Relaxed structures from a DFT study of these cases:
- interstitial H in V2AlC (P63/mmc)
- a neutral Al vacancy in V2AlC (P63/mmc)
- H trapped at a vacancy of Al in V2AlC (P63/mmc)
- a neutral C vacancy in V2AlC (P63/mmc)
- H trapped at a vacancy of C in V2AlC (P63/mmc)
- a neutral V vacancy in V2AlC (P63/mmc)
- H trapped at a vacancy of V in V2AlC (P63/mmc)
- H migration by the interstitial mechanism in V2AlC (P63/mmc)

They can include metastable forms, forms that only their symmetry keeps from distorting, and reference structures, such as a clean host or a free molecule. Many lattices were held, and may come from another functional. Learned potentials proposed many of the starting structures, and made any amorphous part.

A perfect crystal (V2AlC), loosely relaxed in PBEsol with the lattice free:
{"group": "P6_3/mmc", "cell": {"a": 2.879, "c": 13.029}, "sites": [["Al", "2d", "1/3", "2/3", 0.75], ["C", "2a", 0, 0, 0], ["V", "4f", "1/3", "2/3", 0.0852]]}

A perfect crystal (V2AlC), loosely relaxed in RPBE with the lattice free:
{"group": "P6_3/mmc", "cell": {"a": 2.925, "c": 13.227}, "sites": [["Al", "2d", "1/3", "2/3", 0.75], ["C", "2a", 0, 0, 0], ["V", "4f", "1/3", "2/3", 0.0849]]}

A perfect crystal (V2AlC), loosely relaxed in r2SCAN+rVV10 with the lattice free:
{"group": "P6_3/mmc", "cell": {"a": 2.88, "c": 13.096}, "sites": [["Al", "2d", "1/3", "2/3", 0.75], ["C", "2a", 0, 0, 0], ["V", "4f", "1/3", "2/3", 0.0862]]}

A perfect crystal (V), loosely relaxed in r2SCAN with the lattice free:
{"group": "Im-3m", "cell": {"a": 2.985}, "sites": [["V", "2a", 0, 0, 0]]}

A perfect crystal (V), loosely relaxed in PBEsol with the lattice free:
{"group": "Im-3m", "cell": {"a": 2.96}, "sites": [["V", "2a", 0, 0, 0]]}

A perfect crystal (V), loosely relaxed in RPBE with the lattice free:
{"group": "Im-3m", "cell": {"a": 3.022}, "sites": [["V", "2a", 0, 0, 0]]}

A perfect crystal (V2AlC), loosely relaxed in r2SCAN with the lattice free:
{"group": "P6_3/mmc", "cell": {"a": 2.888, "c": 13.12}, "sites": [["Al", "2d", "1/3", "2/3", 0.75], ["C", "2a", 0, 0, 0], ["V", "4f", "1/3", "2/3", 0.0861]]}

A supercell (32 Al, 32 C, 1 H and 64 V atoms), relaxed in r2SCAN:
129
Lattice="11.5519 0 0 5.776 10.0042 0 0 0 13.1198" pbc="T T T"
C 2.887 0 -0.001
C 5.776 0.001 0
C 8.664 0.001 -0.001
C 1.444 2.501 -0.001
C 10.108 2.501 -0.001
C 2.889 5.002 0
C 8.663 5.002 0
C 11.552 5.005 0.009
C 4.332 7.504 -0.001
C 7.22 7.504 -0.001
C 10.11 7.502 0.009
C 12.993 7.502 0.009
V 2.89 1.669 1.128
V 5.777 1.67 1.128
V 8.664 1.669 1.128
V 11.553 1.668 1.128
V 4.334 4.169 1.128
V 7.22 4.168 1.127
V 10.107 4.169 1.133
V 13 4.169 1.133
V 5.777 6.67 1.128
V 8.663 6.669 1.133
V 11.553 6.67 1.137
V 14.443 6.668 1.132
V 7.221 9.172 1.128
V 10.11 9.174 1.133
V 12.996 9.174 1.132
V 15.885 9.172 1.128
Al 1.449 0.837 3.276
Al 4.334 0.837 3.279
Al 7.221 0.837 3.279
Al 10.107 0.837 3.276
Al 2.892 3.335 3.279
Al 5.777 3.336 3.279
Al 8.664 3.336 3.279
Al 11.554 3.34 3.277
Al 4.335 5.835 3.279
Al 7.221 5.836 3.279
Al 10.107 5.836 3.28
Al 12.999 5.835 3.281
Al 5.778 8.335 3.276
Al 8.669 8.337 3.277
Al 11.553 8.34 3.281
Al 14.438 8.336 3.277
V 2.888 1.668 5.43
V 5.777 1.669 5.431
V 8.666 1.667 5.431
V 11.553 1.679 5.417
V 4.334 4.169 5.431
V 7.22 4.169 5.431
V 10.108 4.17 5.428
V 12.998 4.169 5.428
V 5.777 6.672 5.431
V 8.665 6.67 5.428
V 11.553 6.67 5.426
V 14.441 6.669 5.428
V 7.23 9.167 5.417
V 10.11 9.173 5.428
V 12.996 9.173 5.428
V 15.876 9.166 5.417
C 0 0 6.489
C 2.886 -0.001 6.558
C 5.776 0.001 6.56
C 4.331 2.501 6.561
C 7.221 2.501 6.561
C 10.11 2.5 6.558
C 12.994 2.5 6.558
C 2.888 5.002 6.56
C 5.776 5.004 6.561
C 8.663 5.002 6.56
C 11.552 5.002 6.556
C 7.22 7.505 6.558
C 10.108 7.504 6.556
C 12.996 7.503 6.556
C 15.884 7.505 6.558
C 14.441 10.003 6.558
V 1.425 0.823 7.692
V 4.326 0.831 7.688
V 7.224 0.831 7.689
V 10.124 0.822 7.693
V 2.883 3.332 7.689
V 5.774 3.334 7.688
V 8.666 3.332 7.69
V 11.551 3.332 7.686
V 4.332 5.84 7.689
V 7.218 5.84 7.69
V 10.107 5.836 7.688
V 12.994 5.836 7.687
V 8.661 8.338 7.686
V 11.551 8.335 7.687
V 14.441 8.338 7.685
V 5.775 8.357 7.692
H 17.324 10.002 8.696
Al 2.886 1.666 9.837
Al 5.774 1.667 9.837
Al 8.663 1.667 9.837
Al 4.331 4.168 9.837
Al 7.218 4.168 9.837
Al 10.103 4.179 9.839
Al 12.996 4.179 9.839
Al 5.774 6.669 9.837
Al 8.671 6.661 9.839
Al 11.55 6.668 9.84
Al 14.429 6.661 9.84
Al 10.117 9.166 9.839
Al 12.983 9.166 9.84
Al 11.55 1.737 9.869
Al 7.279 9.134 9.868
Al 15.821 9.134 9.869
V 1.44 0.832 11.984
V 4.33 0.831 11.987
V 7.22 0.831 11.987
V 10.109 0.831 11.984
V 2.885 3.334 11.987
V 5.775 3.334 11.985
V 8.665 3.335 11.986
V 11.551 3.344 11.998
V 4.33 5.837 11.987
V 7.22 5.837 11.986
V 10.108 5.836 11.993
V 12.993 5.836 11.994
V 5.775 8.339 11.984
V 8.671 8.331 11.998
V 11.551 8.335 11.994
V 14.43 8.331 11.999
C 0 0 13.118
C 4.332 2.501 13.115
C 7.22 2.501 13.115
C 5.776 5.003 13.115

A supercell (32 Al, 32 C, 1 H and 64 V atoms), relaxed in r2SCAN:
129
Lattice="11.5519 0 0 5.776 10.0042 0 0 0 13.1198" pbc="T T T"
C 5.776 -0.001 0.001
C 1.449 2.503 0.019
C 4.332 2.501 0.001
C 7.219 2.501 0.001
C 10.102 2.503 0.019
C 2.888 5.002 0.001
C 5.775 5.001 -0.001
C 8.663 5.002 0.001
C 11.551 5.011 0.015
C 4.331 7.502 0.001
C 7.22 7.502 0.001
C 10.108 7.503 0.001
C 12.995 7.503 0.001
C 5.775 9.998 0.018
C 8.671 9.999 0.015
C 14.431 9.999 0.015
V 2.893 1.667 1.137
V 5.776 1.668 1.131
V 8.66 1.668 1.135
V 11.553 1.668 1.149
V 4.333 4.169 1.131
V 7.219 4.17 1.131
V 10.107 4.173 1.136
V 12.999 4.173 1.136
V 5.777 6.668 1.131
V 8.664 6.669 1.131
V 11.553 6.674 1.134
V 14.441 6.669 1.131
V 7.223 9.167 1.136
V 10.112 9.169 1.134
V 12.993 9.168 1.133
V 15.882 9.167 1.135
Al 1.449 0.832 3.281
Al 4.336 0.834 3.28
Al 7.217 0.834 3.28
Al 10.106 0.832 3.281
Al 2.892 3.337 3.28
Al 5.777 3.336 3.28
Al 8.662 3.337 3.28
Al 11.554 3.34 3.281
Al 4.333 5.836 3.28
Al 7.221 5.836 3.28
Al 10.108 5.84 3.28
Al 12.998 5.839 3.28
Al 5.777 8.334 3.28
Al 8.668 8.335 3.28
Al 11.553 8.337 3.281
Al 14.439 8.334 3.28
V 2.892 1.668 5.424
V 5.777 1.668 5.429
V 8.661 1.668 5.424
V 11.553 1.667 5.422
V 4.333 4.169 5.43
V 7.22 4.169 5.43
V 10.106 4.171 5.424
V 12.999 4.171 5.424
V 5.777 6.668 5.43
V 8.665 6.67 5.429
V 11.553 6.672 5.427
V 14.441 6.67 5.429
V 7.222 9.168 5.424
V 10.111 9.169 5.427
V 12.994 9.169 5.427
V 15.884 9.168 5.424
C 5.775 -0.001 6.559
C 1.444 2.501 6.55
C 4.332 2.501 6.559
C 7.219 2.501 6.559
C 10.107 2.501 6.55
C 2.888 5.002 6.559
C 5.775 5.002 6.561
C 8.663 5.002 6.559
C 11.551 5.006 6.551
C 4.332 7.502 6.559
C 7.22 7.502 6.559
C 10.108 7.503 6.558
C 12.995 7.503 6.558
C 5.775 10.003 6.55
C 8.667 10.001 6.551
C 14.435 10.001 6.551
V 1.45 0.828 7.674
V 4.33 0.832 7.689
V 7.218 0.832 7.688
V 10.098 0.828 7.673
V 2.886 3.333 7.687
V 5.774 3.333 7.691
V 8.663 3.333 7.687
V 11.55 3.343 7.674
V 4.33 5.835 7.691
V 7.219 5.835 7.691
V 10.107 5.835 7.689
V 12.994 5.835 7.688
V 5.774 8.337 7.687
V 8.663 8.336 7.689
V 11.55 8.336 7.69
V 14.438 8.336 7.688
Al 11.549 1.665 9.684
Al 2.893 1.665 9.838
Al 5.773 1.665 9.84
Al 8.654 1.666 9.837
Al 4.33 4.167 9.84
Al 7.218 4.167 9.84
Al 10.102 4.174 9.837
Al 12.996 4.174 9.837
Al 5.774 6.667 9.84
Al 8.663 6.668 9.841
Al 11.549 6.67 9.84
Al 14.437 6.668 9.841
Al 7.223 9.162 9.837
Al 10.107 9.168 9.84
Al 12.992 9.168 9.84
Al 15.878 9.162 9.837
H 11.551 1.667 11.367
V 1.453 0.826 12.003
V 4.328 0.831 11.992
V 7.221 0.832 11.992
V 10.096 0.827 12.004
V 2.886 3.333 11.995
V 5.774 3.333 11.99
V 8.662 3.334 11.994
V 11.55 3.346 12.003
V 4.33 5.835 11.99
V 7.219 5.835 11.989
V 10.108 5.833 11.991
V 12.992 5.833 11.992
V 5.775 8.336 11.994
V 8.662 8.338 11.991
V 11.55 8.336 11.99
V 14.439 8.338 11.992

A supercell (32 Al, 32 C, 1 H and 64 V atoms), relaxed in r2SCAN:
129
Lattice="11.5519 0 0 5.776 10.0042 0 0 0 13.1198" pbc="T T T"
C 2.888 0 -0.001
C 5.775 -0.001 0
C 8.663 0 0
C 11.551 0.003 0.01
C 10.11 2.499 0.011
C 12.992 2.499 0.011
C 5.776 5.002 0.001
C 11.551 5.002 -0.001
C 10.108 7.503 0
C 12.995 7.503 0
V 2.891 1.668 1.132
V 5.777 1.67 1.124
V 8.663 1.668 1.132
V 4.332 4.169 1.131
V 7.222 4.169 1.131
V 10.108 4.171 1.132
V 12.998 4.171 1.131
V 5.777 6.671 1.131
V 8.663 6.669 1.124
V 11.552 6.668 1.133
V 14.442 6.669 1.124
V 7.222 9.169 1.132
V 10.107 9.172 1.133
V 12.998 9.172 1.133
V 15.884 9.169 1.132
V 11.553 1.668 1.16
Al 1.612 0.738 3.284
Al 9.942 0.738 3.284
Al 4.372 0.841 3.281
Al 7.182 0.841 3.281
Al 2.885 3.333 3.282
Al 5.778 3.341 3.282
Al 8.67 3.333 3.282
Al 11.553 3.529 3.284
Al 4.338 5.835 3.281
Al 7.217 5.834 3.281
Al 10.084 5.867 3.281
Al 13.022 5.867 3.281
Al 5.778 8.343 3.281
Al 8.679 8.301 3.281
Al 11.553 8.337 3.281
Al 14.428 8.3 3.281
H 11.553 1.668 3.431
V 2.897 1.668 5.432
V 5.777 1.67 5.439
V 8.658 1.669 5.432
V 11.553 1.668 5.371
V 4.333 4.169 5.433
V 7.221 4.169 5.433
V 10.105 4.176 5.432
V 13.001 4.176 5.432
V 5.777 6.67 5.433
V 8.663 6.669 5.438
V 11.553 6.67 5.429
V 14.443 6.669 5.439
V 7.225 9.165 5.432
V 10.108 9.171 5.429
V 12.997 9.171 5.429
V 15.882 9.165 5.432
C 11.552 0.005 6.543
C 10.112 2.498 6.544
C 12.991 2.498 6.543
C 2.889 -0.001 6.562
C 5.776 -0.001 6.563
C 8.663 -0.001 6.562
C 4.332 2.503 6.567
C 7.219 2.502 6.567
C 2.889 5.002 6.567
C 5.776 5.002 6.563
C 8.662 5.002 6.567
C 11.552 5.003 6.562
C 4.333 7.502 6.567
C 7.219 7.502 6.567
C 10.108 7.503 6.563
C 12.995 7.503 6.563
V 1.436 0.836 7.678
V 4.33 0.832 7.694
V 7.219 0.832 7.694
V 10.112 0.836 7.679
V 2.884 3.332 7.69
V 5.774 3.335 7.695
V 8.665 3.332 7.691
V 11.55 3.327 7.678
V 4.332 5.834 7.695
V 7.217 5.834 7.695
V 10.108 5.835 7.694
V 12.993 5.835 7.694
V 5.774 8.339 7.691
V 8.663 8.337 7.694
V 11.55 8.336 7.692
V 14.438 8.337 7.694
Al 2.881 1.664 9.84
Al 5.774 1.666 9.841
Al 8.667 1.664 9.84
Al 11.549 1.666 9.838
Al 4.327 4.166 9.841
Al 7.221 4.165 9.841
Al 10.11 4.164 9.84
Al 12.989 4.164 9.84
Al 5.774 6.672 9.841
Al 8.662 6.668 9.841
Al 11.55 6.67 9.841
Al 14.438 6.669 9.841
Al 7.217 9.175 9.84
Al 10.107 9.169 9.841
Al 12.993 9.169 9.841
Al 15.883 9.175 9.84
V 1.438 0.835 11.997
V 4.33 0.832 11.989
V 7.219 0.832 11.989
V 10.11 0.835 11.997
V 2.883 3.332 11.992
V 5.774 3.335 11.989
V 8.665 3.332 11.991
V 11.55 3.329 11.997
V 4.331 5.834 11.989
V 7.217 5.834 11.988
V 10.107 5.834 11.989
V 12.993 5.835 11.989
V 5.774 8.339 11.991
V 8.662 8.337 11.989
V 11.55 8.336 11.99
V 14.438 8.337 11.988
C 4.331 2.502 13.117
C 7.22 2.502 13.117
C 2.889 5.001 13.117
C 8.662 5.001 13.117
C 4.333 7.503 13.117
C 7.218 7.503 13.117

A supercell (31 Al, 32 C and 64 V atoms), relaxed in r2SCAN:
127
Lattice="11.5519 0 0 5.776 10.0042 0 0 0 13.1198" pbc="T T T"
C 5.776 0.001 0.002
C 8.662 0 0.002
C 4.324 2.496 0.014
C 7.22 2.5 0.002
C 10.115 2.496 0.015
C 12.995 2.504 0.006
C 2.889 5.002 0.002
C 5.775 5.002 0.002
C 8.664 5.002 0.003
C 11.55 5.002 0.001
C 4.331 7.502 0.002
C 7.219 7.512 0.016
C 10.107 7.501 0.001
C 8.666 10.002 0.006
C 17.324 10.002 0.007
V 2.89 1.668 1.123
V 5.782 1.666 1.135
V 8.658 1.665 1.135
V 11.551 1.668 1.123
V 4.334 4.175 1.134
V 7.22 4.168 1.131
V 10.106 4.175 1.134
V 12.995 4.171 1.131
V 5.771 6.665 1.135
V 8.669 6.664 1.135
V 11.553 6.67 1.129
V 14.438 6.67 1.13
V 7.22 9.17 1.124
V 10.109 9.169 1.131
V 12.996 9.169 1.13
V 15.881 9.169 1.131
Al 4.261 0.836 3.279
Al 7.221 0.828 3.279
Al 10.18 0.836 3.28
Al 2.855 3.271 3.28
Al 5.772 3.332 3.28
Al 8.67 3.334 3.28
Al 11.586 3.273 3.28
Al 4.328 5.839 3.28
Al 7.222 5.842 3.28
Al 10.114 5.84 3.28
Al 12.996 5.826 3.28
Al 11.544 8.342 3.28
Al 14.451 8.343 3.28
Al 5.814 8.398 3.279
Al 8.627 8.398 3.28
V 2.889 1.667 5.436
V 5.782 1.666 5.425
V 8.658 1.665 5.425
V 11.551 1.668 5.435
V 4.334 4.175 5.425
V 7.22 4.168 5.429
V 10.106 4.175 5.425
V 12.995 4.171 5.428
V 5.771 6.665 5.425
V 8.669 6.664 5.425
V 11.553 6.67 5.43
V 14.439 6.67 5.429
V 7.22 9.169 5.436
V 10.11 9.169 5.428
V 12.996 9.169 5.43
V 15.881 9.169 5.428
C 4.324 2.496 6.544
C 10.115 2.496 6.544
C 7.219 7.511 6.544
C 5.776 0 6.558
C 8.662 0 6.558
C 7.22 2.5 6.557
C 12.995 2.504 6.553
C 2.889 5.002 6.558
C 5.775 5.002 6.557
C 8.664 5.002 6.557
C 11.55 5.002 6.558
C 4.332 7.501 6.558
C 10.107 7.501 6.558
C 12.995 7.503 6.561
C 8.666 10.002 6.554
C 17.324 10.002 6.553
V 1.443 0.833 7.683
V 4.331 0.832 7.687
V 7.219 0.834 7.689
V 10.107 0.832 7.686
V 2.886 3.334 7.687
V 5.771 3.332 7.685
V 8.666 3.332 7.685
V 11.552 3.334 7.687
V 4.332 5.835 7.689
V 7.219 5.839 7.685
V 10.106 5.835 7.69
V 12.994 5.834 7.69
V 5.774 8.337 7.686
V 8.664 8.336 7.687
V 11.55 8.336 7.69
V 14.439 8.336 7.689
Al 2.883 1.665 9.84
Al 5.771 1.666 9.839
Al 8.662 1.667 9.84
Al 11.552 1.665 9.84
Al 4.329 4.165 9.839
Al 7.218 4.167 9.839
Al 10.105 4.166 9.839
Al 12.993 4.165 9.839
Al 5.775 6.668 9.84
Al 8.66 6.668 9.839
Al 11.548 6.667 9.84
Al 14.438 6.668 9.84
Al 7.218 9.171 9.839
Al 10.104 9.17 9.839
Al 12.993 9.169 9.839
Al 15.883 9.17 9.84
V 1.443 0.833 11.996
V 4.331 0.832 11.992
V 7.219 0.834 11.99
V 10.107 0.832 11.992
V 2.886 3.335 11.992
V 5.771 3.332 11.994
V 8.666 3.333 11.994
V 11.552 3.334 11.992
V 4.332 5.835 11.99
V 7.219 5.839 11.994
V 10.106 5.835 11.989
V 12.994 5.834 11.99
V 5.774 8.337 11.993
V 8.663 8.337 11.992
V 11.55 8.336 11.99
V 14.439 8.336 11.99
C 12.995 7.503 13.118

A supercell (31 Al, 32 C, 1 H and 64 V atoms), relaxed in r2SCAN:
128
Lattice="11.5519 0 0 5.776 10.0042 0 0 0 13.1198" pbc="T T T"
C 5.776 0 0.001
C 8.663 0 0.001
C 4.335 2.502 0.002
C 7.22 2.499 0.006
C 10.105 2.502 0.003
C 12.996 2.506 0.001
C 2.888 5.002 0.001
C 5.774 5.003 0.006
C 8.664 5.002 0.006
C 11.55 5.002 0.001
C 4.332 7.502 0.001
C 7.219 7.5 0.004
C 10.107 7.502 0.001
C 8.668 10.001 0.001
C 17.322 10.001 0
V 2.879 1.662 1.137
V 5.773 1.665 1.133
V 8.668 1.665 1.133
V 11.562 1.661 1.138
V 4.329 4.167 1.133
V 7.22 4.168 1.132
V 10.111 4.167 1.134
V 12.995 4.174 1.13
V 5.776 6.674 1.133
V 8.665 6.673 1.134
V 11.553 6.67 1.129
V 14.439 6.67 1.129
V 7.22 9.183 1.138
V 10.113 9.167 1.129
V 12.996 9.169 1.129
V 15.879 9.168 1.13
H 1.446 0.835 2.035
Al 4.271 0.84 3.284
Al 7.221 0.83 3.278
Al 10.17 0.84 3.284
Al 2.863 3.279 3.284
Al 5.774 3.333 3.282
Al 8.668 3.335 3.282
Al 11.577 3.281 3.285
Al 4.329 5.838 3.278
Al 7.222 5.839 3.281
Al 10.113 5.839 3.278
Al 12.996 5.829 3.28
Al 11.546 8.341 3.28
Al 14.448 8.342 3.279
Al 5.812 8.387 3.284
Al 8.63 8.386 3.284
V 2.891 1.669 5.443
V 5.783 1.667 5.428
V 8.657 1.667 5.427
V 11.55 1.668 5.442
V 4.335 4.175 5.428
V 7.22 4.168 5.431
V 10.104 4.175 5.427
V 12.995 4.166 5.425
V 5.772 6.664 5.427
V 8.668 6.663 5.427
V 11.553 6.67 5.43
V 14.44 6.67 5.429
V 7.22 9.168 5.442
V 10.105 9.171 5.425
V 12.996 9.17 5.429
V 15.886 9.171 5.425
C 4.325 2.497 6.549
C 10.114 2.497 6.548
C 7.219 7.51 6.548
C 5.776 0 6.558
C 8.663 0 6.558
C 7.219 2.5 6.561
C 12.995 2.503 6.557
C 2.888 5.002 6.557
C 5.775 5.002 6.561
C 8.664 5.002 6.56
C 11.55 5.002 6.557
C 4.331 7.502 6.558
C 10.107 7.502 6.558
C 12.995 7.503 6.56
C 8.665 10.002 6.558
C 17.325 10.003 6.557
V 1.443 0.833 7.687
V 4.332 0.831 7.689
V 7.219 0.833 7.691
V 10.106 0.831 7.689
V 2.885 3.336 7.689
V 5.771 3.332 7.688
V 8.666 3.332 7.688
V 11.552 3.336 7.689
V 4.331 5.835 7.691
V 7.219 5.839 7.688
V 10.106 5.835 7.692
V 12.994 5.834 7.689
V 5.772 8.336 7.689
V 8.665 8.336 7.689
V 11.55 8.336 7.689
V 14.439 8.336 7.689
Al 2.886 1.666 9.841
Al 5.773 1.666 9.841
Al 8.662 1.666 9.841
Al 11.549 1.666 9.841
Al 4.329 4.166 9.841
Al 7.217 4.167 9.839
Al 10.105 4.166 9.841
Al 12.993 4.165 9.841
Al 5.774 6.668 9.841
Al 8.661 6.668 9.842
Al 11.549 6.667 9.84
Al 14.437 6.668 9.839
Al 7.217 9.169 9.841
Al 10.104 9.169 9.841
Al 12.993 9.169 9.839
Al 15.882 9.17 9.841
V 1.443 0.833 11.985
V 4.329 0.834 11.994
V 7.219 0.833 11.992
V 10.108 0.834 11.994
V 2.887 3.332 11.994
V 5.774 3.334 11.994
V 8.664 3.333 11.994
V 11.55 3.332 11.995
V 4.331 5.835 11.992
V 7.218 5.836 11.994
V 10.106 5.835 11.992
V 12.994 5.834 11.989
V 5.777 8.337 11.994
V 8.66 8.337 11.995
V 11.55 8.336 11.989
V 14.439 8.336 11.989
C 12.995 7.503 13.118

A supercell (32 Al, 31 C and 64 V atoms), relaxed in r2SCAN:
127
Lattice="11.5519 0 0 5.776 10.0042 0 0 0 13.1198" pbc="T T T"
C 2.875 0 0.001
C 5.776 0 0
C 1.437 2.491 0.001
C 4.33 2.5 0.002
C 7.222 2.501 0.001
C 10.115 2.489 -0.001
C 2.888 5.003 0
C 5.777 5.004 0.001
C 8.664 5.003 0
C 7.213 7.516 0
V 11.554 1.649 1.142
V 2.871 1.658 1.124
V 5.777 1.67 1.126
V 8.682 1.657 1.123
V 4.334 4.169 1.126
V 7.22 4.169 1.129
V 10.11 4.161 1.126
V 12.995 4.161 1.126
V 5.776 6.691 1.123
V 8.658 6.676 1.127
V 11.552 6.67 1.132
V 14.45 6.679 1.124
V 7.204 9.183 1.142
V 10.101 9.174 1.126
V 13.008 9.175 1.124
V 15.921 9.193 1.124
Al 1.44 0.832 3.292
Al 4.328 0.837 3.279
Al 7.227 0.837 3.278
Al 10.116 0.831 3.291
Al 2.889 3.331 3.279
Al 5.777 3.336 3.28
Al 8.667 3.33 3.278
Al 11.553 3.317 3.275
Al 4.338 5.841 3.278
Al 7.217 5.841 3.278
Al 10.108 5.836 3.274
Al 13 5.837 3.274
Al 5.777 8.346 3.291
Al 8.649 8.348 3.275
Al 11.555 8.341 3.274
Al 14.465 8.352 3.272
V 2.892 1.67 5.433
V 5.777 1.668 5.431
V 8.661 1.67 5.433
V 11.553 1.67 5.43
V 4.333 4.17 5.43
V 7.221 4.169 5.431
V 10.108 4.169 5.427
V 12.998 4.17 5.427
V 5.776 6.666 5.432
V 8.664 6.67 5.427
V 11.553 6.671 5.426
V 14.441 6.67 5.427
V 7.223 9.17 5.43
V 10.11 9.172 5.427
V 12.997 9.172 5.427
V 15.883 9.171 5.431
C 0 0 6.56
C 2.89 0 6.559
C 5.776 0 6.56
C 8.662 0.001 6.56
C 1.445 2.503 6.559
C 4.333 2.502 6.563
C 7.219 2.502 6.563
C 10.107 2.503 6.56
C 2.888 5.003 6.559
C 5.776 5.001 6.563
C 8.664 5.003 6.559
C 11.552 5.004 6.556
C 4.331 7.502 6.56
C 7.221 7.502 6.559
C 10.109 7.503 6.556
C 12.995 7.503 6.556
V 1.445 0.834 7.688
V 4.331 0.833 7.692
V 7.218 0.833 7.692
V 10.105 0.835 7.689
V 2.887 3.335 7.692
V 5.775 3.334 7.692
V 8.663 3.335 7.692
V 11.552 3.339 7.687
V 4.331 5.835 7.692
V 7.22 5.836 7.692
V 10.107 5.836 7.688
V 12.995 5.835 7.689
V 5.775 8.335 7.689
V 8.667 8.335 7.686
V 11.551 8.337 7.689
V 14.436 8.335 7.686
Al 2.863 1.653 9.848
Al 5.773 1.665 9.845
Al 8.679 1.657 9.845
Al 11.55 1.659 9.827
Al 4.328 4.168 9.845
Al 7.22 4.169 9.845
Al 10.111 4.164 9.841
Al 12.99 4.165 9.841
Al 5.774 6.688 9.844
Al 8.661 6.674 9.841
Al 11.551 6.669 9.839
Al 14.439 6.674 9.84
Al 7.212 9.174 9.827
Al 10.101 9.168 9.841
Al 12.999 9.168 9.841
Al 15.888 9.173 9.827
V 1.406 0.812 11.994
V 4.319 0.83 11.995
V 7.227 0.831 11.993
V 10.125 0.822 11.978
V 2.878 3.327 11.995
V 5.776 3.335 11.987
V 8.67 3.329 11.993
V 11.551 3.314 11.996
V 4.333 5.844 11.993
V 7.218 5.845 11.993
V 10.108 5.836 11.99
V 12.994 5.836 11.993
V 8.645 8.347 11.996
V 11.551 8.335 11.993
V 14.457 8.347 11.994
V 5.774 8.357 11.977
C 8.677 0.001 13.117
C 11.551 5 13.118
C 4.339 7.514 13.117
C 10.106 7.504 13.118
C 12.998 7.505 13.118

A supercell (32 Al, 31 C, 1 H and 64 V atoms), relaxed in r2SCAN:
128
Lattice="11.5519 0 0 5.776 10.0042 0 0 0 13.1198" pbc="T T T"
H 0.001 0 -0.001
C 5.776 0 -0.001
C 4.332 2.501 0
C 7.222 2.501 -0.001
C 10.114 2.492 -0.001
C 2.888 5.002 -0.001
C 5.777 5.004 -0.001
C 8.664 5.002 -0.001
C 7.215 7.513 -0.001
C 10.107 7.503 -0.001
V 2.876 1.66 1.123
V 5.778 1.669 1.127
V 8.678 1.66 1.124
V 11.554 1.653 1.137
V 4.335 4.169 1.127
V 7.221 4.169 1.128
V 10.11 4.163 1.127
V 12.996 4.164 1.126
V 5.776 6.685 1.124
V 8.66 6.674 1.128
V 11.551 6.669 1.132
V 14.445 6.674 1.127
V 7.209 9.179 1.137
V 10.104 9.173 1.126
V 13.003 9.172 1.127
V 15.899 9.179 1.135
Al 1.442 0.832 3.288
Al 4.33 0.836 3.277
Al 7.226 0.836 3.277
Al 10.115 0.832 3.288
Al 2.889 3.332 3.277
Al 5.778 3.336 3.279
Al 8.667 3.332 3.277
Al 11.554 3.318 3.273
Al 4.337 5.841 3.277
Al 7.219 5.84 3.277
Al 10.109 5.837 3.275
Al 12.999 5.837 3.275
Al 5.778 8.344 3.287
Al 8.651 8.347 3.273
Al 11.554 8.339 3.275
Al 14.457 8.347 3.273
V 2.891 1.669 5.431
V 5.778 1.668 5.429
V 8.662 1.669 5.431
V 11.553 1.669 5.429
V 4.333 4.17 5.429
V 7.221 4.169 5.43
V 10.108 4.169 5.427
V 12.997 4.169 5.427
V 5.777 6.667 5.431
V 8.665 6.67 5.427
V 11.553 6.67 5.427
V 14.441 6.67 5.427
V 7.222 9.171 5.429
V 10.109 9.172 5.427
V 12.997 9.172 5.427
V 15.884 9.171 5.429
C 0 0 6.559
C 2.889 0.001 6.559
C 5.776 0 6.559
C 8.663 0 6.559
C 1.445 2.502 6.559
C 4.333 2.502 6.56
C 7.22 2.502 6.561
C 10.108 2.502 6.559
C 2.888 5.002 6.559
C 5.776 5.002 6.561
C 8.664 5.002 6.559
C 11.552 5.003 6.556
C 4.332 7.503 6.559
C 7.221 7.503 6.559
C 10.109 7.503 6.556
C 12.995 7.503 6.557
V 1.444 0.834 7.689
V 4.332 0.833 7.69
V 7.219 0.833 7.691
V 10.106 0.834 7.689
V 2.887 3.335 7.69
V 5.775 3.334 7.69
V 8.664 3.335 7.69
V 11.552 3.337 7.686
V 4.331 5.835 7.691
V 7.22 5.836 7.69
V 10.107 5.835 7.688
V 12.995 5.835 7.688
V 5.775 8.335 7.689
V 8.666 8.336 7.686
V 11.551 8.337 7.688
V 14.437 8.335 7.686
Al 2.872 1.658 9.844
Al 5.775 1.666 9.842
Al 8.678 1.658 9.844
Al 11.55 1.661 9.829
Al 4.33 4.168 9.842
Al 7.219 4.168 9.842
Al 10.11 4.165 9.84
Al 12.992 4.164 9.84
Al 5.774 6.686 9.844
Al 8.662 6.673 9.84
Al 11.551 6.669 9.838
Al 14.439 6.672 9.84
Al 7.213 9.173 9.829
Al 10.102 9.169 9.84
Al 12.998 9.169 9.84
Al 15.887 9.172 9.83
V 1.429 0.826 11.981
V 4.326 0.833 11.99
V 7.225 0.832 11.991
V 10.121 0.826 11.98
V 2.884 3.33 11.99
V 5.777 3.335 11.985
V 8.668 3.33 11.99
V 11.552 3.319 11.993
V 4.333 5.841 11.991
V 7.218 5.842 11.99
V 10.108 5.836 11.99
V 12.994 5.836 11.991
V 8.651 8.345 11.993
V 11.551 8.335 11.991
V 14.452 8.344 11.994
V 5.775 8.352 11.98
C 2.878 0.001 13.118
C 8.674 0 13.118
C 1.44 2.493 13.118
C 11.552 5.001 13.118
C 4.337 7.512 13.118
C 12.997 7.504 13.118
